Relaxed point defects in BiLaIn2S6 (Pmn21)

Each is one defect in a periodic cell, named by the atoms that it adds and removes. Nearby atoms may have rearranged, and its site needn't be the most stable one. Unless it was free, the lattice is the bulk crystal's, which may come from another functional.

In in place of one S atom (Bi6In13La6S35, charge +2, atomic moments summing to 0.6 μB), loosely relaxed in r2SCAN+rVV10:
60
Lattice="-4.0458 8.5708 0 -8.0916 -8.5708 0 -4.0458 0 13.7628" pbc="T T T"
S -10.086 -3.126 0.317
S -6.236 5.618 0.433
In -3.768 -0.852 0.469
S -5.739 -2.767 0.61
In -10.244 1.207 0.782
In -5.904 1.171 0.835
S -8.071 2.671 1.195
S -7.819 -5.44 1.299
In -1.977 2.099 1.297
S -4.25 3.124 1.35
Bi -3.998 6.426 1.702
Bi -7.975 -2.03 1.883
S -2.232 0.031 2.687
Bi -8.092 4.771 2.662
S -10.154 -0.082 2.943
S -6.202 -0.087 3.063
S -10.029 3.393 4.134
S -10.142 -5.414 4.155
S -6.169 3.34 4.189
La -12.162 1.176 4.726
La -4.134 1.166 4.725
La -8.133 1.181 4.799
S -8.098 -2.066 5.213
S -12.171 -2.046 5.206
S -4.068 -2.059 5.287
In -10.124 -3.524 5.717
In -6.048 5.063 5.92
In -6.136 -3.526 5.951
S -10.127 -8.251 6.716
S -10.136 0.306 6.781
S -6.115 0.335 6.818
S -8.036 -5.478 7
S -4.105 3.102 7.026
S -8.12 3.13 7.123
In -12.104 -1.407 7.802
In -8.146 -1.373 7.822
In -4.056 -1.378 7.851
S -10.116 -2.971 8.197
S -6.064 5.699 8.341
S -6.105 -2.852 8.37
Bi -10.12 -6.408 8.536
Bi -6.096 2.211 8.6
Bi -10.13 2.125 8.659
S -12.142 0.163 9.755
S -8.128 0.194 9.798
S -3.99 0.228 9.768
S -12.029 -3.145 11.134
S -8.086 5.362 11.063
S -8.134 -3.015 11.193
La -5.977 -1.183 11.462
La -14.144 -1.292 11.634
La -10.138 -1.075 11.688
S -10.111 2.137 11.93
S -10.076 -6.464 12.015
S -6.104 2.009 12.356
In -12.137 -5.07 12.563
In -12.104 3.566 12.55
In -8.108 3.555 12.634
S -8.076 8.238 13.601
S -12.202 -0.325 13.687

In in place of one S atom (Bi6In13La6S35, charge +4, atomic moments summing to 0.6 μB), loosely relaxed in r2SCAN+rVV10:
60
Lattice="-4.0458 8.5708 0 -8.0916 -8.5708 0 -4.0458 0 13.7628" pbc="T T T"
S -10.092 -3.15 0.337
S -6.326 5.797 0.445
S -5.739 -2.758 0.494
In -10.239 1.176 0.757
In -6.092 1.391 0.84
In -3.941 -0.918 1.013
S -8.179 2.746 1.17
S -7.764 -5.402 1.273
S -4.346 3.221 1.301
In -2.007 2.324 1.421
Bi -4.025 6.483 1.716
Bi -8.027 -2.112 1.777
S -2.17 0.144 2.683
S -10.107 -0.086 2.927
S -5.976 -0.061 2.871
Bi -8.122 4.712 2.857
S -10.096 -5.374 4.147
S -6.193 3.35 4.161
S -10.007 3.35 4.167
La -12.146 1.162 4.75
La -8.087 1.127 4.803
La -4.043 1.215 4.777
S -12.173 -2.035 5.188
S -8.044 -2.036 5.189
S -4.06 -2.064 5.254
In -10.101 -3.455 5.677
In -6.04 5.067 5.928
In -6.128 -3.536 5.966
S -10.123 -8.252 6.727
S -10.104 0.304 6.777
S -6.07 0.321 6.807
S -8.019 -5.477 6.992
S -4.111 3.138 7.026
S -8.102 3.092 7.08
In -12.109 -1.419 7.793
In -8.115 -1.378 7.843
In -4.054 -1.369 7.861
S -10.102 -2.965 8.179
S -6.078 5.699 8.343
S -6.078 -2.865 8.369
Bi -10.122 -6.408 8.531
Bi -10.108 2.138 8.604
Bi -6.093 2.2 8.592
S -12.15 0.152 9.738
S -8.114 0.164 9.837
S -4.007 0.225 9.791
S -12.11 -3.274 11.068
S -8.071 -3.071 11.112
S -8.128 5.355 11.058
La -10.198 -1.257 11.528
La -5.99 -1.178 11.537
La -14.149 -1.311 11.578
S -10.07 -6.515 11.967
S -10.106 2.02 12.094
In -12.135 -5.169 12.531
S -6.133 1.934 12.479
In -12.157 3.552 12.489
In -8.083 3.517 12.571
S -12.142 -0.33 13.646
S -8.025 8.239 13.584

In in place of one S atom (Bi6In13La6S35, charge -2, atomic moments summing to 0.7 μB), loosely relaxed in r2SCAN+rVV10:
60
Lattice="-4.0458 8.5708 0 -8.0916 -8.5708 0 -4.0458 0 13.7628" pbc="T T T"
S -6.313 -2.924 0.101
S -5.884 5.6 0.14
S -10.141 -3.076 0.188
In -5.825 1.05 0.727
In -3.595 -1.069 0.831
In -1.977 1.385 0.767
In -10.091 1.524 0.901
S -8.105 -5.613 1.342
S -4.019 2.862 1.315
S -8.047 3.029 1.267
Bi -4.022 6.5 1.71
Bi -8.165 -2.043 1.765
Bi -4.978 -3.014 2.482
S -1.937 -0.075 2.985
S -10.111 0 2.951
S -6.173 -0.077 3.067
S -10.108 -5.386 4.221
S -6.09 3.176 4.21
S -10.116 3.111 4.349
La -4.053 1.189 4.691
La -12.139 1.174 4.775
La -8.093 1.168 4.817
S -12.116 -2.106 5.228
S -8.081 -2.109 5.28
S -4.073 -2.129 5.275
In -10.103 -3.587 5.821
In -6.052 4.99 5.79
In -6.12 -3.618 5.929
S -10.122 -8.291 6.786
S -10.106 0.243 6.813
S -6.054 0.278 6.826
S -8.082 -5.504 7.124
S -8.082 3.09 7.146
S -4.054 3.061 7.074
In -12.112 -1.423 7.793
In -8.113 -1.398 7.838
In -4.055 -1.436 7.837
S -6.051 5.63 8.243
S -10.108 -2.972 8.28
S -6.097 -2.933 8.35
Bi -10.133 -6.425 8.607
Bi -6.065 2.168 8.645
Bi -10.106 2.119 8.668
S -12.149 0.195 9.729
S -4.004 0.199 9.747
S -8.076 0.197 9.801
S -8.059 5.534 11.016
S -12.079 -2.979 11.052
S -8.111 -2.788 11.375
La -14.137 -1.152 11.587
La -5.923 -0.999 11.659
La -10.202 -0.857 11.738
S -10.103 2.357 11.746
S -6.032 2.291 11.907
S -10.103 -6.282 11.97
In -12.088 3.658 12.599
In -12.107 -4.818 12.666
In -8.095 3.734 12.687
S -12.376 -0.161 13.65
S -16.009 -0.184 13.653

In in place of one La atom (Bi6In13La5S36, charge -2), loosely relaxed in r2SCAN+rVV10:
60
Lattice="-4.0458 8.5708 0 -8.0916 -8.5708 0 -4.0458 0 13.7628" pbc="T T T"
S -6.063 -3.105 0.176
S -10.115 -3.048 0.31
S -6.069 5.524 0.316
In -6.067 1.408 0.909
In -10.102 1.434 0.967
In -2.02 1.454 0.965
S -8.082 -5.63 1.433
S -8.065 2.937 1.407
S -4.063 2.957 1.371
Bi -8.102 -2.061 1.789
Bi -4.04 -2.052 1.781
Bi -4.041 6.533 1.828
S -9.989 -0.225 2.838
S -2.147 -0.214 2.819
S -6.069 -0.09 2.941
S -10.174 -5.33 4.202
S -10.031 3.271 4.206
S -6.069 3.1 4.278
La -8.166 1.196 4.799
La -3.966 1.183 4.791
In -12.125 1.448 4.766
S -12.167 -2.116 5.192
S -8.112 -2.095 5.192
S -4.007 -2.079 5.189
In -6.055 -3.495 5.75
In -10.16 -3.542 5.771
In -6.053 4.986 5.778
S -6.069 0.264 6.808
S -10.174 -8.341 6.89
S -10.052 0.209 6.882
S -8.097 3.035 7.185
S -4.049 3.019 7.171
S -8.092 -5.488 7.251
In -12.162 -1.385 7.733
In -8.122 -1.426 7.834
In -4.007 -1.406 7.843
S -10.16 -2.969 8.24
S -6.055 -2.934 8.204
S -6.062 5.577 8.236
Bi -10.109 -6.474 8.665
Bi -10.136 2.077 8.652
Bi -6.076 2.081 8.655
S -12.151 0.068 9.815
S -8.051 0.07 9.872
S -4.081 0.071 9.896
S -12.191 -3.211 11.082
S -8.048 -3.202 11.061
S -8.091 5.405 11.136
La -10.119 -1.277 11.609
La -14.155 -1.208 11.69
La -6.08 -1.208 11.711
S -10.138 2.139 12.11
S -10.105 -6.467 12.159
S -6.035 2.12 12.168
In -12.164 3.635 12.741
In -8.091 3.556 12.684
In -12.085 -4.93 12.777
S -12.078 -0.292 13.646
S -8.164 -0.283 13.643
S -8.081 8.304 13.701

In in place of one La atom (Bi6In13La5S36, charge -1, atomic moments summing to 0.6 μB), loosely relaxed in r2SCAN+rVV10:
60
Lattice="-4.0458 8.5708 0 -8.0916 -8.5708 0 -4.0458 0 13.7628" pbc="T T T"
S -6.067 -3.063 0.229
S -10.126 -3.035 0.302
S -6.064 5.54 0.298
In -6.063 1.438 0.934
In -10.11 1.439 0.957
In -2.015 1.458 0.957
S -8.082 -5.598 1.383
S -8.078 2.962 1.394
S -4.05 2.976 1.376
Bi -8.113 -2.067 1.771
Bi -4.021 -2.048 1.765
Bi -4.045 6.557 1.818
S -10.057 -0.169 2.873
S -2.088 -0.159 2.862
S -6.07 -0.095 2.941
S -10.087 -5.4 4.212
S -10.123 3.206 4.215
S -6.073 3.072 4.272
La -8.155 1.141 4.784
La -3.985 1.133 4.782
In -8.076 -6.856 4.991
S -12.152 -2.167 5.181
S -8.117 -2.125 5.215
S -4.016 -2.127 5.196
In -10.161 -3.583 5.801
In -6.06 -3.531 5.782
In -6.044 4.951 5.779
S -10.109 -8.341 6.834
S -10.122 0.228 6.83
S -6.068 0.241 6.795
S -4.031 2.995 7.15
S -8.109 3.009 7.153
S -8.094 -5.467 7.276
In -12.157 -1.414 7.734
In -8.122 -1.443 7.818
In -4.012 -1.44 7.814
S -6.059 -2.953 8.227
S -6.063 5.564 8.231
S -10.153 -2.969 8.251
Bi -6.076 2.079 8.625
Bi -10.138 -6.543 8.686
Bi -10.102 2.028 8.675
S -12.154 0.066 9.802
S -8.079 0.084 9.832
S -4.049 0.079 9.835
S -12.172 -3.183 11.097
S -8.065 -3.166 11.095
S -8.093 5.415 11.132
La -10.127 -1.242 11.65
La -14.157 -1.206 11.696
La -6.069 -1.194 11.701
S -10.097 -6.458 12.127
S -10.123 2.132 12.106
S -6.05 2.115 12.129
In -12.104 -4.961 12.722
In -12.142 3.618 12.717
In -8.082 3.566 12.681
S -12.104 -0.261 13.672
S -8.135 -0.25 13.661
S -8.087 8.326 13.691

In in place of one Bi atom (Bi5In13La6S36, charge -2), relaxed in r2SCAN+rVV10:
60
Lattice="-4.0458 8.5708 0 -8.0916 -8.5708 0 -4.0458 0 13.7628" pbc="T T T"
S -10.236 -3.15 0.18
S -5.941 -3.127 0.16
S -6.073 5.535 0.283
In -10.02 1.32 0.901
In -6.133 1.348 0.889
In -2.03 1.47 0.974
S -8.022 -5.682 1.36
S -8.078 2.905 1.425
S -4.105 2.893 1.432
Bi -4.129 -2.122 1.736
Bi -3.974 6.432 1.734
In -8.094 -2.442 2.051
S -10.184 -0.073 2.996
S -6.001 -0.075 2.981
S -2.016 -0.071 2.957
S -10.101 -5.351 4.236
S -10.099 3.184 4.262
S -6.092 3.179 4.27
La -8.089 1.154 4.742
La -4.039 1.23 4.737
La -12.14 1.231 4.761
S -12.147 -2.085 5.23
S -4.036 -2.076 5.226
S -8.097 -2.038 5.349
In -10.122 -3.536 5.806
In -6.064 -3.533 5.785
In -6.077 5.026 5.798
S -10.113 -8.294 6.818
S -10.15 0.277 6.823
S -6.03 0.264 6.821
S -8.091 3.013 7.128
S -4.041 3.057 7.15
S -8.101 -5.499 7.168
In -12.149 -1.415 7.811
In -4.041 -1.427 7.829
In -8.094 -1.504 7.894
S -6.029 -3.001 8.248
S -10.163 -2.989 8.271
S -6.074 5.602 8.251
Bi -6.07 2.102 8.633
Bi -10.122 -6.464 8.664
Bi -10.12 2.113 8.653
S -12.141 0.102 9.808
S -8.098 0.112 9.802
S -4.035 0.116 9.813
S -8.054 -3.11 11.041
S -12.136 -3.167 11.127
S -8.125 5.443 11.054
La -14.139 -1.201 11.731
La -10.139 -1.181 11.732
La -6.064 -1.186 11.679
S -10.089 -6.429 12.072
S -6.076 2.125 12.133
S -10.111 2.217 12.12
In -12.114 -4.997 12.708
In -12.183 3.705 12.745
In -8.053 3.701 12.767
S -12.141 -0.363 13.74
S -8.087 -0.256 13.699
S -8.089 8.297 13.696
